Relaxed surfaces of Ru2Si3 (P-4c2)

Miller indices refer to the conventional cell with roughly a = 5.6 Å, c = 8.9 Å. A slab's termination, or an adsorbate's site, needn't be the most stable one. Unless it was free, the lattice is the bulk crystal's, which may come from another functional.

A (102) slab (24 Ru and 36 Si atoms), relaxed in r2SCAN with the first 26 atoms held:
60
Lattice="5.5682 0 0 0 14.2318 0 0 0 24.6093" pbc="T T F"
Si 3.738 2.706 10.465
Si 1.83 9.822 10.465
Si 4.765 0.206 10.677
Si 0.804 7.322 10.677
Si 1.65 4.376 10.915
Si 3.918 11.492 10.915
Si 1.83 1.213 11.654
Si 3.738 8.329 11.654
Ru 0 2.636 11.909
Ru 2.784 6.221 11.944
Ru 0 9.752 11.909
Ru 2.784 13.337 11.944
Si 4.765 4.74 12.732
Si 0.804 11.856 12.732
Ru 2.784 3.339 12.793
Ru 0 6.897 12.793
Ru 2.784 10.455 12.793
Ru 0 14.013 12.793
Si 3.918 1.276 13.381
Si 1.65 8.392 13.381
Si 1.83 5.465 13.932
Si 3.738 12.581 13.932
Si 0.804 2.965 14.144
Si 4.765 10.081 14.144
Si 1.65 0.019 14.382
Si 3.918 7.135 14.382
Si 4.118 5.339 7.424
Si 1.45 12.455 7.424
Si 4.483 2.001 7.97
Si 1.085 9.116 7.97
Si 1.768 5.655 8.322
Si 3.8 12.771 8.322
Ru 5.5 7.013 8.51
Ru 0.068 14.129 8.51
Ru 2.806 3.581 8.585
Ru 2.762 10.697 8.585
Si 0.983 1.995 9.225
Ru 5.562 4.088 9.196
Si 4.585 9.11 9.225
Ru 0.006 11.204 9.196
Ru 2.87 0.652 9.383
Ru 2.698 7.768 9.383
Si 3.927 5.661 9.916
Si 1.641 12.777 9.916
Si 3.745 3.993 15.23
Si 1.823 11.109 15.23
Ru 2.726 1.869 15.389
Ru 0.032 5.39 15.366
Ru 2.842 8.985 15.389
Ru 5.536 12.506 15.366
Si 4.605 0.448 15.796
Si 0.964 7.564 15.796
Ru 2.764 6.076 16.129
Ru 2.804 13.192 16.129
Ru 5.528 2.564 16.239
Ru 0.04 9.68 16.239
Si 1.681 4.041 16.608
Si 3.887 11.157 16.608
Si 1.232 0.585 16.882
Si 4.337 7.701 16.882

A (112) slab (32 Ru and 48 Si atoms), relaxed in r2SCAN with the first 28 atoms held:
80
Lattice="7.8746 0 0 0 11.8548 0 0 0 26.1926" pbc="T T F"
Si 6.14 6.843 11.148
Si 3.339 4.545 11.252
Si 1.349 2.353 11.625
Ru 3.937 2.353 11.625
Si 6.525 2.353 11.625
Ru 0 8.28 11.625
Si 3.339 0.161 11.998
Si 6.14 9.717 12.101
Si 0.598 11.705 12.347
Ru 5.906 0.234 12.375
Ru 1.969 6.161 12.375
Si 3.937 7.384 12.633
Si 1.735 8.922 12.996
Ru 0 4.009 13.096
Ru 3.937 9.936 13.096
Si 5.672 5.023 13.197
Si 0 6.561 13.559
Ru 1.969 1.856 13.817
Si 4.536 2.24 13.846
Ru 5.906 7.784 13.817
Si 2.202 4.227 14.091
Si 7.276 1.93 14.195
Ru 3.937 5.665 14.568
Ru 0 11.592 14.568
Si 2.588 11.592 14.568
Si 5.287 11.592 14.568
Si 7.276 9.4 14.941
Si 2.202 7.102 15.045
Ru 7.826 9.486 7.381
Si 5.793 10.607 7.468
Si 7.86 11.824 7.81
Ru 1.971 7.235 8.008
Si 7.53 7.247 7.959
Si 3.988 8.396 8.017
Ru 5.842 1.122 8.112
Si 1.957 9.661 8.408
Ru 0.11 4.966 8.645
Si 7.315 2.777 8.811
Si 2.519 5.133 8.766
Ru 3.931 10.793 8.783
Si 5.802 5.912 8.871
Si 4.52 2.791 9.316
Ru 5.906 8.547 9.313
Si 2.413 0.616 9.423
Ru 2.011 2.967 9.515
Si 7.698 10.072 9.764
Si 5.243 0.374 10.147
Ru 0.011 0.733 10.172
Ru 3.92 6.672 10.189
Si 1.732 7.672 10.249
Si 4.011 9.193 10.637
Ru 5.878 4.477 10.841
Si 0.587 4.846 10.871
Ru 1.954 10.391 10.89
Ru 5.892 3.554 15.303
Si 4.525 9.099 15.322
Ru 1.941 9.468 15.352
Si 0.074 4.752 15.556
Si 5.669 6.273 15.944
Ru 3.948 1.357 16.02
Si 1.306 1.716 16.045
Ru 7.858 7.273 16.004
Si 3.76 3.872 16.428
Ru 5.948 10.978 16.678
Si 6.351 1.474 16.77
Ru 1.968 5.398 16.88
Si 0.583 11.154 16.877
Si 1.865 8.033 17.322
Ru 7.868 3.152 17.41
Si 6.456 8.812 17.426
Si 3.378 11.168 17.382
Ru 4.047 8.979 17.547
Si 5.895 4.284 17.784
Ru 1.905 0.969 18.081
Si 0.051 5.549 18.176
Si 3.592 6.698 18.233
Ru 5.909 6.71 18.185
Si 3.922 2.121 18.383
Si 1.856 3.338 18.725
Ru 3.889 4.459 18.812

A (102) slab (24 Ru and 36 Si atoms), relaxed in r2SCAN with the first 26 atoms held:
60
Lattice="5.5682 0 0 0 14.2318 0 0 0 24.8212" pbc="T T F"
Si 1.83 5.465 10.465
Si 3.738 12.581 10.465
Si 0.804 2.965 10.677
Si 4.765 10.081 10.677
Si 1.65 0.019 10.915
Si 3.918 7.135 10.915
Si 3.738 3.972 11.654
Si 1.83 11.088 11.654
Ru 2.784 1.864 11.944
Ru 0 5.394 11.909
Ru 2.784 8.98 11.944
Ru 0 12.51 11.909
Si 4.765 0.383 12.732
Si 0.804 7.499 12.732
Ru 0 2.54 12.793
Ru 2.784 6.098 12.793
Ru 0 9.656 12.793
Ru 2.784 13.214 12.793
Si 1.65 4.035 13.381
Si 3.918 11.151 13.381
Si 1.83 1.108 13.932
Si 3.738 8.224 13.932
Si 4.765 5.724 14.144
Si 0.804 12.84 14.144
Si 3.918 2.777 14.382
Si 1.65 9.893 14.382
Si 4.188 0.926 7.433
Si 4.479 11.834 8.042
Si 1.092 4.804 8.058
Si 1.765 1.281 8.394
Si 3.894 8.353 8.354
Ru 5.497 2.651 8.519
Ru 2.867 6.293 8.635
Ru 0.067 9.793 8.567
Ru 2.791 13.432 8.558
Ru 0.034 6.815 9.232
Ru 5.555 13.957 9.22
Si 4.584 4.746 9.273
Si 0.974 11.857 9.272
Ru 2.691 3.401 9.383
Ru 2.865 10.558 9.404
Si 1.763 8.375 9.664
Si 3.941 1.31 9.924
Si 1.797 6.725 14.994
Si 3.739 13.862 15.243
Ru 0.028 1.027 15.367
Ru 2.853 4.637 15.393
Ru 5.524 8.145 15.402
Ru 2.741 11.727 15.397
Si 0.955 3.197 15.842
Si 4.576 10.302 15.888
Ru 2.774 1.727 16.122
Ru 2.696 8.763 16.171
Ru 0.044 5.35 16.28
Ru 5.53 12.447 16.263
Si 1.665 13.945 16.637
Si 3.755 6.687 16.662
Si 1.238 10.517 16.889
Si 4.325 3.319 16.979
Si 1.293 7.079 17.426

A (103) slab (32 Ru and 48 Si atoms), relaxed in r2SCAN with the first 37 atoms held:
80
Lattice="5.5682 0 0 0 18.9094 0 0 0 26.4125" pbc="T T F"
Si 3.738 11.726 10.964
Si 4.765 17.911 11.124
Ru 2.784 6.612 11.169
Si 3.738 1.498 11.374
Si 3.918 4.476 11.369
Si 4.765 8 11.366
Ru 0 13.078 11.476
Ru 0 10.11 11.821
Si 1.65 3.057 12.122
Ru 2.784 16.597 12.167
Si 1.83 18.722 12.269
Si 0.804 5.997 12.429
Ru 2.784 13.608 12.474
Si 1.83 8.493 12.679
Si 1.65 11.472 12.674
Si 0.804 14.996 12.671
Ru 0 1.164 12.78
Ru 0 17.105 13.126
Si 3.918 10.052 13.427
Ru 2.784 4.682 13.472
Si 3.738 6.808 13.573
Si 4.765 12.992 13.734
Ru 2.784 1.693 13.779
Si 4.765 3.082 13.975
Si 3.738 15.489 13.984
Si 3.918 18.467 13.978
Ru 0 8.159 14.085
Ru 0 5.191 14.431
Si 1.65 17.047 14.732
Ru 2.784 11.678 14.777
Si 1.83 13.803 14.878
Si 0.804 1.078 15.038
Ru 2.784 8.689 15.083
Si 1.83 3.575 15.288
Si 1.65 6.553 15.283
Si 0.804 10.077 15.28
Ru 0 15.154 15.39
Si 1.447 16.426 7.593
Ru 2.878 14.707 8.511
Si 3.842 16.735 8.532
Si 4.51 1.278 8.818
Ru 2.765 11.784 8.793
Si 4.064 4.753 8.879
Si 4.842 12.811 8.895
Ru 0.105 18.006 8.933
Ru 0.078 14.992 9.088
Ru 2.825 2.717 9.705
Si 1.787 4.796 9.746
Si 0.851 10.99 9.843
Si 1.29 8.114 9.905
Ru 2.898 18.609 9.931
Si 1.004 1.033 10.034
Si 1.82 13.42 10.069
Si 1.667 16.437 10.09
Ru 5.554 6.092 10.231
Ru 0.008 3.095 10.375
Si 3.936 14.937 10.765
Ru 2.787 9.61 10.992
Ru 5.557 12.242 15.805
Si 3.818 5.064 15.878
Ru 2.717 18.653 16.073
Ru 2.802 15.619 16.223
Si 4.557 17.159 16.248
Si 3.742 1.859 16.294
Si 4.814 8.138 16.356
Si 3.773 10.568 16.54
Si 3.723 13.444 16.62
Ru 0.019 3.233 16.667
Ru 5.514 0.288 17.016
Si 1.166 17.068 17.189
Ru 2.941 6.729 17.336
Si 1.793 12.01 17.274
Si 1.003 5.287 17.403
Ru 2.777 3.756 17.533
Si 1.906 8.834 17.545
Si 1.656 1.687 17.653
Ru 0.063 10.122 17.746
Ru 0.121 7.255 18.271
Si 4.427 5.164 18.499
Si 4.001 8.75 18.846

A (113) slab (40 Ru and 60 Si atoms), relaxed in r2SCAN with the first 33 atoms held:
100
Lattice="7.8746 0 0 3.9373 14.7664 0 0 0 25.9209" pbc="T T F"
Si 7.276 6.211 10.826
Si 4.536 1.392 10.963
Si 9.609 13.302 11.045
Ru 1.969 1.762 11.067
Si 7.875 10.876 11.126
Si 10.077 8.483 11.182
Ru 3.937 14.276 11.345
Ru 5.906 12.023 11.622
Ru 3.937 9.797 11.936
Ru 5.906 7.571 12.249
Ru 3.937 5.318 12.526
Si 7.875 8.718 12.745
Si 10.077 11.11 12.689
Ru 5.906 3.065 12.804
Si 1.735 6.291 12.827
Si 8.473 3.435 12.908
Si 7.276 13.383 13.046
Si 1.349 0.839 13.117
Ru 3.937 0.839 13.117
Si 6.525 0.839 13.117
Si 3.339 3.062 13.189
Si 4.536 13.009 13.326
Si 5.672 10.153 13.408
Ru 9.843 13.379 13.43
Si 6.14 5.334 13.545
Si 3.937 7.727 13.489
Ru 7.875 11.126 13.708
Ru 9.843 8.874 13.985
Ru 7.875 6.647 14.298
Ru 1.969 4.421 14.612
Ru 7.875 2.169 14.889
Si 3.937 5.568 15.108
Si 6.14 7.961 15.052
Ru 7.862 1.18 7.348
Ru 5.96 14.11 7.698
Si 6.239 11.819 7.899
Ru 3.939 11.721 7.971
Ru 5.856 9.443 8.144
Si 9.832 12.817 8.242
Si 3.918 0.419 8.261
Si 3.148 4.915 8.382
Ru 3.952 7.134 8.407
Si 6.446 7.232 8.419
Si 9.393 7.409 8.394
Si 8.48 5.065 8.524
Si 3.501 9.44 8.559
Si 7.964 10.388 8.597
Si 1.757 1.728 8.654
Si 6.74 2.739 8.664
Ru 5.945 4.998 8.814
Si 3.96 14.057 8.758
Ru 3.99 2.752 9.091
Ru 5.923 0.423 9.338
Ru 7.911 12.813 9.422
Ru 9.869 10.732 9.927
Ru 7.891 8.51 10.203
Si 6.118 14.183 10.226
Si 4.011 11.884 10.302
Ru 1.949 6.227 10.44
Si 4.515 6.637 10.539
Si 5.73 9.628 10.458
Ru 7.904 3.96 10.64
Si 2.594 3.982 10.724
Si 5.252 4.043 10.785
Si 7.262 1.747 10.899
Si 4.521 0.265 15.239
Ru 5.922 14.709 15.175
Si 5.708 3.246 15.255
Si 11.234 14.716 15.347
Si 9.192 12.332 15.438
Si 6.523 12.464 15.506
Si 8.301 9.592 15.621
Si 3.271 10.229 15.555
Ru 3.952 12.506 15.635
Si 9.674 6.79 15.792
Ru 5.873 10.219 15.801
Si 7.967 4.563 15.948
Si 2.206 2.286 15.993
Ru 3.951 7.932 16.042
Ru 5.935 5.703 16.309
Ru 5.917 1.241 16.905
Ru 3.976 3.647 16.873
Ru 7.943 13.697 17.117
Si 10.403 13.737 17.441
Si 7.888 2.367 17.46
Ru 9.87 11.454 17.473
Si 1.947 0.146 17.553
Si 4.019 6.06 17.635
Si 7.424 6.991 17.721
Ru 7.883 9.307 17.819
Si 4.556 11.396 17.767
Si 7.102 11.536 17.849
Si 5.438 9.059 17.865
Si 2.474 9.215 17.857
Si 5.906 3.57 18.072
Ru 1.914 7.003 18.102
Si 4.035 1.329 18.156
Ru 7.894 4.702 18.26
Si 2.32 4.651 18.434
Ru 2.012 2.319 18.512
